Relaxed point defects in ZnZrN2 (Pna21)

Each is one defect in a periodic cell, named by the atoms that it adds and removes. Nearby atoms may have rearranged, and its site needn't be the most stable one. Unless it was free, the lattice is the bulk crystal's, which may come from another functional.

One N vacancy (N31Zn16Zr16, charge +3), loosely relaxed in r2SCAN:
63
Lattice="0 0 10.494 -6.0404 -6.8402 5.247 6.0404 -6.8402 5.247" pbc="T T T"
N 0.491 -2.553 2.043
Zn -0.504 -0.845 2.609
N -0.437 -0.84 4.646
N -3.545 -6.024 4.684
N 2.53 -5.978 4.668
N -0.502 -4.285 4.674
Zn 0.526 -5.986 5.215
Zn -2.52 -4.311 5.219
Zn 3.505 -4.261 5.213
Zr 0.574 -2.562 5.196
N -2.565 -7.69 7.29
N 3.529 -7.677 7.279
N 0.468 -6.036 7.253
N -2.601 -4.296 7.274
N 3.521 -4.291 7.278
N 0.514 -2.619 7.301
N 0.462 -9.497 7.572
Zn -3.548 -9.421 7.847
Zn 2.744 -9.419 7.828
Zn -0.635 -7.586 7.832
Zr -3.648 -5.987 7.837
Zr 2.457 -5.99 7.838
Zr -0.557 -4.327 7.806
Zn -0.45 -0.896 7.852
Zr 0.63 -9.321 9.724
N -3.471 -9.414 9.894
N 2.658 -9.406 9.903
N -0.462 -7.623 9.91
N -3.537 -6.018 9.911
N 2.527 -6.01 9.922
N -0.519 -4.251 9.892
N -0.463 -0.827 9.893
N -0.483 -11.045 9.998
Zn 3.522 -4.273 10.44
Zr 0.557 -2.548 10.436
Zn 0.491 -12.814 10.482
Zr -2.455 -7.716 10.46
Zr 3.631 -7.686 10.485
Zn 0.506 -5.948 10.456
Zn -2.521 -4.321 10.456
N 0.358 -12.75 12.538
N 0.415 -5.982 12.498
N -2.572 -4.314 12.498
N 3.425 -4.3 12.489
N -2.519 -7.715 12.574
N 3.539 -7.664 12.592
Zr -0.582 -11.041 12.975
Zn -3.539 -9.43 13.116
Zr -3.627 -5.99 13.083
Zr 2.4 -5.982 13.077
Zr -0.577 -4.25 13.072
Zn 2.934 -9.405 13.221
Zn -0.698 -7.373 13.236
N -0.467 -11.022 15.064
N -3.48 -9.421 15.147
N 2.5 -9.421 15.145
N -0.408 -7.778 15.141
Zn 0.493 -12.805 15.67
Zr -2.464 -7.739 15.701
Zr 3.586 -7.687 15.687
Zr 0.577 -9.427 15.868
N 0.434 -12.864 17.723
Zr -0.686 -11.296 18.38

One N vacancy (N31Zn16Zr16, charge -3), loosely relaxed in r2SCAN:
63
Lattice="0 0 10.494 -6.0404 -6.8402 5.247 6.0404 -6.8402 5.247" pbc="T T T"
N 0.499 -2.582 2.105
Zn -0.52 -0.83 2.618
N -0.488 -4.257 4.647
N 2.529 -5.972 4.669
N -3.547 -5.947 4.739
N -0.479 -0.863 4.667
Zn 0.519 -5.963 5.227
Zn 3.576 -4.235 5.222
Zr 0.575 -2.547 5.185
Zn -2.508 -4.233 5.265
N 0.518 -9.377 7.223
N -2.539 -7.656 7.24
N 3.534 -7.69 7.269
N 0.516 -5.982 7.278
N -2.406 -4.301 7.294
N 3.494 -4.263 7.279
N 0.511 -2.562 7.271
Zn 2.479 -9.383 7.837
Zn -0.5 -7.699 7.813
Zr 2.511 -5.973 7.831
Zr -3.597 -5.909 7.792
Zn -0.505 -0.861 7.85
Zn -3.497 -9.362 7.865
Zr -0.486 -4.29 7.885
N -0.535 -11.136 9.703
N -0.474 -7.697 9.846
N -3.456 -9.364 9.921
N 2.545 -9.417 9.901
N -3.487 -6.007 9.9
N 2.52 -6.028 9.932
N -0.405 -0.843 9.904
N -0.458 -4.259 9.995
Zr 0.477 -9.507 10.42
Zn 3.513 -4.288 10.439
Zn 0.466 -12.749 10.515
Zr 3.564 -7.747 10.498
Zn 0.499 -6.048 10.482
Zn -2.515 -4.27 10.468
Zr 0.59 -2.541 10.514
Zr -2.41 -7.698 10.569
N 0.428 -6.058 12.528
N 3.382 -4.266 12.503
N -2.56 -4.249 12.527
N 0.418 -12.829 12.567
N 3.496 -7.72 12.581
N -2.643 -7.599 12.657
Zr -0.488 -10.969 13.04
Zn 2.215 -9.584 13.028
Zn -0.412 -8.022 13.01
Zn -3.513 -9.401 13.094
Zr 2.419 -6.001 13.072
Zr -3.649 -5.903 13.139
Zr -0.572 -4.329 13.059
N -3.488 -9.414 15.147
N 2.65 -9.391 15.161
N -0.464 -7.61 15.153
N -0.509 -11.084 15.297
Zr 0.599 -9.341 15.568
Zr -2.448 -7.679 15.645
Zn 0.509 -12.823 15.675
Zr 3.623 -7.69 15.664
N 0.439 -12.855 17.736
Zr -0.595 -11.101 18.082

One N vacancy (N31Zn16Zr16, charge -1), loosely relaxed in r2SCAN:
63
Lattice="0 0 10.494 -6.0404 -6.8402 5.247 6.0404 -6.8402 5.247" pbc="T T T"
N 0.481 -2.527 2.052
Zn -0.41 -0.613 2.616
N -3.505 -6.036 4.708
N 2.519 -5.982 4.675
N -0.512 -4.277 4.658
N -0.482 -0.914 4.725
Zn 0.504 -5.983 5.231
Zn -2.525 -4.291 5.24
Zn 3.518 -4.252 5.206
Zr 0.564 -2.585 5.229
N -2.514 -7.651 7.297
N 3.507 -7.695 7.301
N 0.463 -5.991 7.291
N -2.569 -4.291 7.293
N 3.535 -4.272 7.275
N 0.505 -2.608 7.334
Zr -3.709 -5.98 7.668
Zn -3.543 -9.39 7.837
Zn 2.495 -9.415 7.834
Zn -0.476 -7.719 7.85
Zr 2.472 -5.98 7.828
Zr -0.584 -4.306 7.875
Zn -0.48 -0.842 7.856
N -0.56 -11.083 9.837
N -3.543 -5.973 9.795
N -3.481 -9.393 9.885
N 2.549 -9.441 9.889
N -0.429 -7.731 9.905
N 2.522 -6.01 9.919
N -0.416 -0.775 9.92
N -0.503 -4.246 9.967
Zr -2.459 -7.669 10.371
Zn 3.537 -4.282 10.429
Zr 0.568 -9.462 10.511
Zr 3.574 -7.739 10.464
Zn 0.503 -5.997 10.47
Zn -2.55 -4.296 10.452
Zr 0.58 -2.51 10.457
Zn 0.53 -12.687 10.677
N -2.532 -7.673 12.479
N 0.44 -5.971 12.52
N -2.592 -4.293 12.512
N 3.455 -4.261 12.486
N 0.483 -9.429 12.607
N 3.521 -7.668 12.563
Zr -0.517 -11.26 13.018
Zn -3.492 -9.404 13.08
Zn 2.524 -9.41 13.091
Zn -0.522 -7.692 13.068
Zr -3.605 -5.994 13.101
Zr 2.44 -5.961 13.072
Zr -0.588 -4.258 13.053
N -0.481 -11.129 15.112
N -3.465 -9.41 15.131
N 2.604 -9.392 15.135
N -0.426 -7.684 15.125
Zn 0.515 -12.86 15.645
Zr 0.588 -9.408 15.622
Zr -2.411 -7.722 15.696
Zr 3.615 -7.683 15.705
N 0.468 -12.836 17.719
N 0.494 -9.425 17.718
Zr -0.576 -11.13 18.265

One N vacancy (N31Zn16Zr16, charge +2, atomic moments summing to 0.4 μB), loosely relaxed in r2SCAN:
63
Lattice="0 0 10.494 -6.0404 -6.8402 5.247 6.0404 -6.8402 5.247" pbc="T T T"
N 0.488 -2.563 2.056
Zn -0.498 -0.831 2.595
N -0.448 -0.841 4.638
N -3.541 -6.008 4.686
N 2.524 -5.983 4.678
N -0.502 -4.282 4.67
Zn 0.519 -5.984 5.217
Zn -2.518 -4.297 5.227
Zn 3.515 -4.259 5.215
Zr 0.572 -2.557 5.183
N -2.549 -7.69 7.27
N 3.531 -7.672 7.266
N 0.475 -6.013 7.261
N -2.581 -4.285 7.279
N 3.527 -4.264 7.276
N 0.515 -2.61 7.286
N 0.473 -9.485 7.589
Zn -3.54 -9.414 7.845
Zn 2.707 -9.402 7.841
Zn -0.605 -7.596 7.833
Zr -3.625 -5.982 7.819
Zr 2.474 -5.971 7.824
Zr -0.559 -4.309 7.818
Zn -0.465 -0.897 7.849
Zr 0.594 -9.354 9.839
N -0.516 -11.109 9.91
N -3.47 -9.403 9.892
N 2.641 -9.401 9.903
N -0.471 -7.624 9.895
N -3.529 -6.018 9.905
N 2.524 -6.002 9.911
N -0.512 -4.248 9.908
N -0.457 -0.842 9.894
Zn 3.513 -4.269 10.447
Zn 0.487 -12.814 10.48
Zr -2.452 -7.711 10.478
Zr 3.617 -7.682 10.479
Zn 0.508 -5.956 10.463
Zn -2.523 -4.311 10.453
Zr 0.567 -2.547 10.453
N 0.391 -12.743 12.538
N 0.41 -6.005 12.507
N -2.575 -4.293 12.498
N 3.406 -4.304 12.491
N -2.52 -7.688 12.587
N 3.528 -7.677 12.587
Zr -0.558 -11.022 13.035
Zn -3.533 -9.418 13.104
Zr -3.622 -5.975 13.088
Zr 2.394 -5.992 13.085
Zr -0.581 -4.274 13.071
Zn 2.763 -9.41 13.172
Zn -0.605 -7.547 13.176
N -0.47 -11.027 15.13
N -3.477 -9.412 15.142
N 2.503 -9.422 15.15
N -0.402 -7.766 15.155
Zn 0.503 -12.816 15.674
Zr -2.454 -7.722 15.68
Zr 3.589 -7.695 15.674
Zr 0.587 -9.406 15.887
N 0.444 -12.879 17.722
Zr -0.669 -11.276 18.324

One N vacancy (N31Zn16Zr16, charge -2, atomic moments summing to 0.6 μB), relaxed in r2SCAN:
63
Lattice="0 0 10.494 -6.0404 -6.8402 5.247 6.0404 -6.8402 5.247" pbc="T T T"
N 0.502 -2.582 2.092
Zn -0.509 -0.825 2.604
N -0.489 -4.269 4.649
N 2.526 -5.987 4.661
N -3.543 -5.949 4.723
N -0.46 -0.848 4.655
Zn 0.506 -5.994 5.203
Zn 3.533 -4.248 5.228
Zr 0.574 -2.547 5.175
Zn -2.509 -4.234 5.254
N -2.529 -7.671 7.221
N 0.505 -9.412 7.251
N 3.537 -7.688 7.261
N 0.501 -6.002 7.255
N -2.44 -4.306 7.291
N 3.475 -4.27 7.278
N 0.499 -2.565 7.264
Zn -0.511 -7.699 7.82
Zr 2.494 -5.98 7.83
Zr -3.583 -5.942 7.8
Zn -0.501 -0.856 7.838
Zn -3.499 -9.37 7.854
Zn 2.499 -9.379 7.857
Zr -0.5 -4.3 7.858
N -0.472 -7.689 9.846
N -0.517 -11.087 9.85
N -3.456 -9.37 9.913
N 2.553 -9.399 9.913
N -3.493 -6.018 9.909
N 2.529 -6.019 9.933
N -0.411 -0.844 9.895
N -0.464 -4.263 9.968
Zn 3.537 -4.281 10.444
Zn 0.483 -12.778 10.499
Zr 0.513 -9.416 10.532
Zr 3.585 -7.732 10.496
Zn 0.507 -6.029 10.476
Zn -2.507 -4.287 10.468
Zr 0.587 -2.547 10.497
Zr -2.414 -7.705 10.578
N 0.436 -12.812 12.543
N 0.426 -6.051 12.522
N 3.418 -4.272 12.507
N -2.565 -4.243 12.525
N 3.506 -7.716 12.583
N -2.672 -7.6 12.661
Zr -0.509 -10.99 13
Zn -0.439 -7.969 12.985
Zn 2.289 -9.551 13.055
Zn -3.536 -9.409 13.093
Zr 2.422 -6.001 13.065
Zr -3.664 -5.894 13.125
Zr -0.575 -4.323 13.058
N -3.481 -9.417 15.146
N -0.447 -7.681 15.091
N -0.497 -11.066 15.167
N 2.631 -9.412 15.153
Zr 0.607 -9.375 15.641
Zr -2.446 -7.687 15.621
Zn 0.504 -12.799 15.679
Zr 3.618 -7.702 15.658
N 0.4 -12.809 17.743
Zr -0.605 -11.09 18.252

One Zn vacancy (N32Zn15Zr16, charge -2), loosely relaxed in r2SCAN:
63
Lattice="0 0 10.494 -6.0404 -6.8402 5.247 6.0404 -6.8402 5.247" pbc="T T T"
N 0.484 -2.583 2.074
Zn -0.496 -0.83 2.574
N -3.298 -6.016 4.652
N 2.516 -5.989 4.655
N -0.478 -4.257 4.673
N -0.462 -0.842 4.658
Zn 0.51 -5.986 5.212
Zn -2.504 -4.275 5.224
Zn 3.506 -4.266 5.216
Zr 0.564 -2.538 5.199
N 0.512 -9.42 7.292
N -2.511 -7.705 7.315
N 3.519 -7.688 7.307
N 0.44 -5.983 7.262
N 3.441 -4.29 7.266
N -2.557 -4.247 7.271
N 0.51 -2.58 7.283
Zn -3.532 -9.411 7.843
Zn 2.526 -9.418 7.84
Zn -0.495 -7.701 7.848
Zr -3.617 -5.973 7.764
Zr 2.438 -5.984 7.82
Zr -0.574 -4.271 7.831
Zn -0.484 -0.831 7.874
N -0.544 -1.021 9.849
N -0.609 -10.922 9.905
N -3.5 -9.394 9.886
N 2.593 -9.413 9.878
N -0.435 -7.658 9.892
N -3.515 -6.004 9.883
N 2.517 -5.991 9.913
N -0.494 -4.283 9.92
Zr 0.573 -9.387 10.444
Zr -2.442 -7.7 10.412
Zr 3.594 -7.705 10.439
Zn 0.509 -5.976 10.47
Zn -2.516 -4.299 10.456
Zn 3.526 -4.261 10.458
Zr 0.567 -2.552 10.46
N 0.52 -9.412 12.54
N -2.509 -7.69 12.506
N 3.513 -7.675 12.525
N 0.451 -5.986 12.523
N -2.571 -4.289 12.508
N 3.468 -4.272 12.508
N 0.447 -12.821 12.652
Zr -0.567 -11.14 13.022
Zn -3.516 -9.404 13.084
Zn 2.523 -9.398 13.092
Zn -0.499 -7.705 13.085
Zr -3.586 -5.995 13.129
Zr 2.45 -5.971 13.069
Zr -0.584 -4.29 13.085
N -0.519 -11.094 15.145
N -3.472 -9.408 15.117
N 2.57 -9.434 15.14
N -0.401 -7.707 15.134
Zn 0.508 -12.808 15.709
Zr 0.581 -9.423 15.69
Zr -2.407 -7.728 15.704
Zr 3.603 -7.718 15.694
N 0.457 -12.819 17.784
Zr -0.576 -11.116 18.376

One Zn vacancy (N32Zn15Zr16, charge -1, atomic moments summing to 0.7 μB), loosely relaxed in r2SCAN:
63
Lattice="0 0 10.494 -6.0404 -6.8402 5.247 6.0404 -6.8402 5.247" pbc="T T T"
N 0.498 -2.598 2.066
Zn -0.529 -0.897 2.565
N 2.521 -5.99 4.65
N -0.447 -0.829 4.633
N -3.321 -6.015 4.696
N -0.472 -4.255 4.679
Zn 0.515 -5.989 5.212
Zn -2.498 -4.268 5.221
Zn 3.497 -4.264 5.211
Zr 0.576 -2.537 5.195
N 0.499 -9.441 7.29
N -2.493 -7.698 7.314
N 3.502 -7.688 7.307
N 0.441 -5.985 7.263
N -2.559 -4.255 7.273
N 3.423 -4.265 7.263
N 0.505 -2.567 7.278
Zn -3.521 -9.413 7.843
Zn 2.516 -9.428 7.838
Zn -0.478 -7.709 7.848
Zr -3.557 -5.982 7.761
Zr 2.43 -5.978 7.826
Zr -0.567 -4.268 7.826
Zn -0.483 -0.821 7.869
N -3.52 -5.997 9.847
N -0.532 -0.998 9.847
N -3.488 -9.385 9.884
N 2.597 -9.411 9.878
N -0.439 -7.657 9.893
N 2.516 -5.991 9.917
N -0.498 -4.283 9.913
N -0.587 -10.945 9.977
Zr -2.439 -7.695 10.421
Zr 3.597 -7.701 10.432
Zr 0.565 -2.555 10.448
Zr 0.583 -9.369 10.453
Zn 0.506 -5.971 10.47
Zn -2.517 -4.296 10.461
Zn 3.529 -4.265 10.46
N -2.514 -7.672 12.516
N 3.518 -7.684 12.518
N 0.459 -5.984 12.522
N -2.575 -4.299 12.513
N 3.491 -4.268 12.511
N 0.405 -12.881 12.627
N 0.508 -9.401 12.55
Zr -0.621 -11.087 12.995
Zn -3.533 -9.381 13.089
Zn 2.526 -9.397 13.097
Zn -0.501 -7.685 13.094
Zr 2.459 -5.972 13.06
Zr -0.584 -4.298 13.088
Zr -3.591 -5.991 13.159
N -0.524 -11.114 15.083
N -3.468 -9.412 15.121
N 2.565 -9.433 15.142
N -0.395 -7.716 15.14
Zn 0.511 -12.804 15.713
Zr 0.579 -9.436 15.685
Zr -2.4 -7.731 15.7
Zr 3.601 -7.716 15.691
N 0.457 -12.809 17.77
Zr -0.572 -11.123 18.423

One Zr vacancy (N32Zn16Zr15, charge -4), loosely relaxed in r2SCAN:
63
Lattice="0 0 10.494 -6.0404 -6.8402 5.247 6.0404 -6.8402 5.247" pbc="T T T"
N 0.472 -2.586 2.075
Zn -0.498 -0.814 2.618
N -3.531 -5.992 4.624
N -0.48 -4.307 4.685
N -0.423 -0.843 4.654
Zn 0.5 -6.019 5.236
Zn -2.588 -4.262 5.229
Zn 3.475 -4.31 5.192
Zr 0.553 -2.565 5.186
N -2.576 -7.695 7.274
N 3.546 -7.63 7.28
N 0.483 -5.971 7.27
N -2.538 -4.299 7.285
N 3.421 -4.232 7.257
N 0.489 -2.56 7.289
Zn -3.52 -9.422 7.832
Zr 2.466 -5.945 7.85
Zr -0.555 -4.291 7.84
Zn -0.511 -0.822 7.837
Zn 2.384 -9.407 7.902
Zn -0.397 -7.783 7.889
Zr -3.572 -5.99 7.896
N 2.801 -9.413 9.812
N -0.62 -7.484 9.8
N -3.515 -9.456 9.86
N 2.492 -5.968 9.932
N -0.494 -4.234 9.923
N -0.445 -0.886 9.891
N -3.57 -6.023 9.991
N -0.599 -11.197 10.094
Zn 0.506 -12.817 10.447
Zr 3.569 -7.747 10.406
Zn 3.603 -4.289 10.445
Zr -2.412 -7.752 10.463
Zn 0.496 -6.051 10.455
Zn -2.515 -4.306 10.475
Zr 0.572 -2.562 10.477
N 0.528 -12.857 12.511
N 3.532 -7.698 12.541
N 0.466 -5.959 12.519
N -2.57 -4.294 12.51
N 3.533 -4.266 12.53
N -2.509 -7.68 12.588
Zr -0.508 -11.036 12.703
N 0.54 -9.372 13.028
Zn 2.522 -9.408 13.031
Zr -3.615 -5.971 13.034
Zr 2.476 -5.977 13.032
Zn -3.53 -9.396 13.106
Zn -0.484 -7.678 13.075
Zr -0.596 -4.295 13.107
N -0.554 -11.185 14.939
N 2.475 -6.046 15.115
N -3.483 -9.428 15.154
N 2.63 -9.435 15.173
N -0.509 -7.661 15.192
Zr 0.533 -9.465 15.396
Zn 0.426 -12.769 15.726
Zr -2.478 -7.695 15.693
Zr 3.586 -7.717 15.692
N 0.496 -9.434 17.621
N 0.398 -12.752 17.807
Zr -0.538 -11.017 18.543

One Zr vacancy (N32Zn16Zr15, charge -3, atomic moments summing to 0.7 μB), loosely relaxed in r2SCAN:
63
Lattice="0 0 10.494 -6.0404 -6.8402 5.247 6.0404 -6.8402 5.247" pbc="T T T"
N 0.485 -2.589 2.078
Zn -0.509 -0.817 2.612
N -3.527 -6.006 4.635
N -0.488 -4.288 4.708
N -0.429 -0.846 4.655
Zn 0.499 -6.014 5.233
Zn 3.467 -4.324 5.194
Zn -2.611 -4.249 5.23
Zr 0.547 -2.547 5.202
N -2.525 -7.678 7.33
N 3.538 -7.641 7.273
N 0.473 -5.976 7.272
N -2.562 -4.302 7.288
N 3.415 -4.231 7.254
N 0.483 -2.556 7.299
Zn -3.515 -9.415 7.831
Zn -0.38 -7.786 7.803
Zr 2.469 -5.946 7.843
Zr -0.57 -4.291 7.811
Zn -0.517 -0.815 7.841
Zn 2.399 -9.413 7.895
Zr -3.582 -5.989 7.899
N 2.757 -9.4 9.823
N -0.504 -7.5 9.763
N -3.502 -9.433 9.879
N 2.509 -5.958 9.925
N -0.501 -4.269 9.901
N -0.447 -0.894 9.896
N -3.537 -6.068 10.008
N -0.596 -11.161 10.109
Zn 0.499 -12.815 10.44
Zr 3.557 -7.748 10.422
Zn 3.629 -4.283 10.441
Zr -2.452 -7.771 10.469
Zn 0.542 -5.988 10.465
Zn -2.513 -4.305 10.491
Zr 0.566 -2.577 10.476
N 0.529 -12.867 12.502
N -2.524 -7.711 12.542
N 0.455 -5.955 12.515
N -2.57 -4.305 12.518
N 3.542 -4.254 12.538
N 3.521 -7.694 12.56
Zr -0.516 -11.043 12.659
N 0.516 -9.362 13.012
Zn 2.504 -9.407 13.034
Zr -3.615 -5.982 13.044
Zr 2.476 -5.961 13.028
Zn -3.539 -9.415 13.127
Zn -0.496 -7.666 13.089
Zr -0.598 -4.291 13.123
N -0.533 -11.178 14.927
N 2.471 -6.046 15.113
N 2.625 -9.454 15.165
N -3.484 -9.421 15.173
N -0.525 -7.651 15.184
Zr 0.53 -9.463 15.387
Zn 0.412 -12.764 15.729
Zr -2.476 -7.698 15.725
Zr 3.582 -7.73 15.686
N 0.502 -9.439 17.614
N 0.411 -12.751 17.81
Zr -0.532 -11.019 18.539

One interstitial N atom (N33Zn16Zr16, charge +1), loosely relaxed in r2SCAN:
65
Lattice="0 0 10.494 -6.0404 -6.8402 5.247 6.0404 -6.8402 5.247" pbc="T T T"
Zn -0.47 -0.905 2.59
N -0.27 -4.015 4.173
N -3.591 -6.014 4.66
N 2.505 -5.983 4.712
N -0.421 -0.897 4.677
Zn 3.509 -4.244 5.218
N -0.725 -4.324 5.31
Zn 0.651 -6.249 5.369
Zn -2.859 -4.325 5.368
Zr 0.613 -2.502 5.402
N 0.487 -9.401 7.301
N 0.443 -5.982 7.33
N 3.462 -4.238 7.266
N -2.534 -7.653 7.353
N 3.52 -7.652 7.374
N -2.669 -4.247 7.379
N 0.506 -2.564 7.601
Zn -3.62 -9.388 7.827
Zn 2.509 -9.387 7.867
Zn -0.533 -7.714 7.869
Zr -3.664 -5.983 7.878
Zr 2.46 -5.926 7.863
Zr -0.639 -4.295 7.851
Zn -0.566 -0.773 7.85
N -0.522 -11.045 9.946
N -3.508 -9.388 9.916
N 2.566 -9.415 9.92
N -0.453 -7.664 9.894
N 2.549 -5.958 9.937
N -0.519 -0.726 9.87
N -3.563 -6 9.962
N -0.517 -4.22 10.03
Zr 0.626 -2.411 10.154
Zr -2.452 -7.692 10.442
Zr 3.602 -7.698 10.434
Zn 0.566 -6.018 10.397
Zn -2.653 -4.247 10.395
Zn 0.447 -12.773 10.495
Zr 0.559 -9.356 10.476
Zn 3.533 -4.237 10.521
N 0.523 -2.48 12.264
Zr -0.56 -4.235 12.424
N 0.403 -12.818 12.538
N 3.502 -7.658 12.513
N -2.514 -7.642 12.521
N 0.475 -6.003 12.468
N -2.615 -4.233 12.484
N 0.475 -9.39 12.562
N 3.448 -4.246 12.561
Zr -0.592 -11.105 13.084
Zn -3.425 -9.359 13.123
Zn 2.473 -9.334 13.115
Zn -0.512 -7.657 13.087
Zr -3.61 -5.951 13.051
Zr 2.44 -5.957 13.09
N -0.448 -7.676 15.134
N -0.511 -11.106 15.177
N 2.539 -9.351 15.155
N -3.354 -9.348 15.152
Zn 0.463 -12.817 15.723
Zr 0.553 -9.4 15.704
Zr 3.587 -7.682 15.768
Zr -2.425 -7.642 15.755
N 0.431 -12.795 17.764
Zr -0.592 -11.099 18.346

One interstitial N atom (N33Zn16Zr16, charge +3), loosely relaxed in r2SCAN:
65
Lattice="0 0 10.494 -6.0404 -6.8402 5.247 6.0404 -6.8402 5.247" pbc="T T T"
Zn -0.473 -0.857 2.594
N -0.565 -4.284 4.075
N -3.561 -5.986 4.681
N 2.528 -5.971 4.716
N -0.389 -0.897 4.673
N -0.791 -4.503 5.186
Zn 3.526 -4.241 5.235
Zr 0.627 -2.499 5.312
Zn 0.75 -6.373 5.439
Zn -3.053 -4.265 5.448
N 0.496 -9.386 7.316
N -2.525 -7.659 7.333
N 0.433 -5.945 7.343
N 3.465 -4.233 7.27
N 3.542 -7.644 7.365
N -2.618 -4.246 7.387
N 0.477 -2.595 7.396
Zn -3.561 -9.379 7.805
Zn -0.554 -0.787 7.821
Zn 2.512 -9.36 7.872
Zn -0.537 -7.708 7.871
Zr -3.636 -5.991 7.886
Zr 2.477 -5.923 7.867
Zr -0.629 -4.29 7.956
N -0.471 -0.733 9.843
N -3.526 -9.375 9.894
N 2.561 -9.373 9.928
N -0.473 -7.625 9.899
N 2.551 -5.946 9.95
N -0.526 -11.032 9.954
N -3.557 -5.992 9.98
N -0.5 -4.189 10.075
Zr 0.662 -2.366 10.28
Zr 3.616 -7.676 10.448
Zn 0.601 -6.043 10.405
Zn -2.709 -4.238 10.398
Zn 0.448 -12.758 10.493
Zr 0.538 -9.324 10.464
Zr -2.452 -7.685 10.464
Zn 3.539 -4.224 10.507
Zr -0.573 -4.254 12.293
N 0.527 -2.491 12.36
N 0.435 -12.808 12.532
N -2.516 -7.641 12.543
N 3.51 -7.645 12.523
N 0.46 -6.001 12.497
N -2.617 -4.225 12.506
N 0.493 -9.384 12.555
N 3.459 -4.24 12.552
Zr -0.582 -11.102 13.074
Zn -3.441 -9.371 13.095
Zn 2.474 -9.31 13.131
Zn -0.509 -7.67 13.102
Zr -3.622 -5.951 13.071
Zr 2.447 -5.94 13.097
N -3.373 -9.336 15.119
N -0.429 -7.681 15.145
N -0.513 -11.103 15.172
N 2.556 -9.335 15.163
Zn 0.468 -12.791 15.741
Zr 0.56 -9.413 15.718
Zr -2.41 -7.645 15.742
Zr 3.624 -7.677 15.761
N 0.434 -12.796 17.773
Zr -0.582 -11.089 18.348

One interstitial N atom (N33Zn16Zr16, charge -3), loosely relaxed in r2SCAN:
65
Lattice="0 0 10.494 -6.0404 -6.8402 5.247 6.0404 -6.8402 5.247" pbc="T T T"
Zn -0.516 -0.912 2.542
N 0.296 -4.341 4.116
N -0.399 -0.83 4.57
N 2.612 -6.048 4.739
N -3.549 -5.942 4.661
Zn 0.577 -5.925 5.216
Zn 3.493 -4.268 5.225
Zr 0.524 -2.587 5.247
Zn -2.833 -4.226 5.38
N -1.361 -3.078 5.903
N 0.406 -5.88 7.239
N 0.437 -9.38 7.264
N -2.515 -7.678 7.262
N 3.509 -7.723 7.263
N 3.481 -4.314 7.285
N 0.672 -2.539 7.522
N -2.887 -4.4 7.59
Zr -0.742 -4.164 7.664
Zn 2.479 -9.416 7.811
Zn -0.536 -7.617 7.801
Zr 2.438 -6.018 7.839
Zn -0.477 -0.846 7.842
Zn -3.562 -9.404 7.852
Zr -3.733 -6.122 7.965
N 2.313 -9.376 9.811
N -0.504 -7.628 9.82
N -0.537 -11.092 9.897
N -3.382 -9.362 9.918
N 2.591 -6.108 9.89
N -0.54 -4.205 9.878
N -0.425 -0.79 9.869
N -3.58 -6.044 10.074
Zr 0.648 -2.52 10.163
Zn 0.555 -5.967 10.311
Zn -2.538 -4.29 10.423
Zn 0.476 -12.783 10.472
Zr 0.439 -9.338 10.463
Zr -2.437 -7.691 10.533
Zn 3.495 -4.369 10.475
Zr 3.717 -8.015 10.58
N 0.493 -6.059 12.309
N 0.588 -2.465 12.26
N 0.361 -12.829 12.5
N 3.437 -4.29 12.528
N -2.544 -4.245 12.527
N 0.437 -9.394 12.577
N -2.48 -7.637 12.629
N 3.492 -7.66 12.672
Zr -0.421 -4.239 12.784
Zr -0.59 -11.132 13.111
Zn -3.403 -9.407 13.118
Zn 2.439 -9.393 13.149
Zn -0.476 -7.622 13.103
Zr -3.579 -5.914 13.057
Zr 2.381 -5.949 13.136
N -0.423 -7.62 15.141
N -0.51 -11.105 15.198
N -3.305 -9.405 15.164
N 2.513 -9.419 15.192
Zr 0.533 -9.366 15.691
Zr 3.633 -7.747 15.682
Zr -2.425 -7.642 15.688
Zn 0.44 -12.835 15.752
N 0.436 -12.786 17.787
Zr -0.611 -11.099 18.311

One interstitial N atom (N33Zn16Zr16, charge +2, atomic moments summing to 0.7 μB), loosely relaxed in r2SCAN:
65
Lattice="0 0 10.494 -6.0404 -6.8402 5.247 6.0404 -6.8402 5.247" pbc="T T T"
Zn -0.477 -0.893 2.591
N -0.398 -4.162 4.151
N -3.582 -5.998 4.68
N 2.521 -5.979 4.716
N -0.4 -0.908 4.677
Zn 3.513 -4.238 5.218
N -0.749 -4.45 5.261
Zn 0.707 -6.319 5.41
Zn -2.976 -4.286 5.407
Zr 0.62 -2.503 5.369
N 0.487 -9.392 7.307
N -2.532 -7.651 7.341
N 0.435 -5.96 7.343
N 3.46 -4.228 7.262
N 3.528 -7.644 7.372
N -2.635 -4.253 7.377
N 0.492 -2.579 7.49
Zn -3.59 -9.38 7.804
Zn -0.567 -0.774 7.831
Zn 2.508 -9.369 7.867
Zn -0.536 -7.709 7.869
Zr -3.655 -5.989 7.883
Zr 2.466 -5.918 7.859
Zr -0.632 -4.293 7.932
N -0.526 -11.033 9.945
N -3.533 -9.378 9.903
N 2.556 -9.388 9.922
N -0.464 -7.644 9.897
N 2.561 -5.952 9.934
N -0.498 -0.729 9.851
N -3.559 -5.996 9.967
N -0.506 -4.212 10.069
Zr 0.648 -2.382 10.215
Zr -2.451 -7.684 10.447
Zr 3.609 -7.688 10.44
Zn 0.601 -6.042 10.407
Zn -2.688 -4.243 10.406
Zn 0.437 -12.764 10.496
Zr 0.544 -9.337 10.478
Zn 3.54 -4.227 10.512
Zr -0.568 -4.25 12.35
N 0.524 -2.488 12.297
N 0.413 -12.819 12.538
N 3.501 -7.655 12.515
N -2.517 -7.632 12.524
N 0.475 -6.002 12.476
N -2.615 -4.224 12.492
N 0.481 -9.39 12.563
N 3.451 -4.242 12.555
Zr -0.591 -11.105 13.076
Zn -3.426 -9.356 13.116
Zn 2.474 -9.33 13.12
Zn -0.511 -7.659 13.09
Zr 2.445 -5.95 13.094
Zr -3.61 -5.942 13.071
N -3.357 -9.333 15.138
N -0.432 -7.68 15.135
N -0.509 -11.108 15.17
N 2.547 -9.344 15.155
Zn 0.467 -12.806 15.731
Zr 0.556 -9.407 15.709
Zr -2.407 -7.635 15.746
Zr 3.606 -7.681 15.767
N 0.438 -12.794 17.768
Zr -0.592 -11.094 18.341
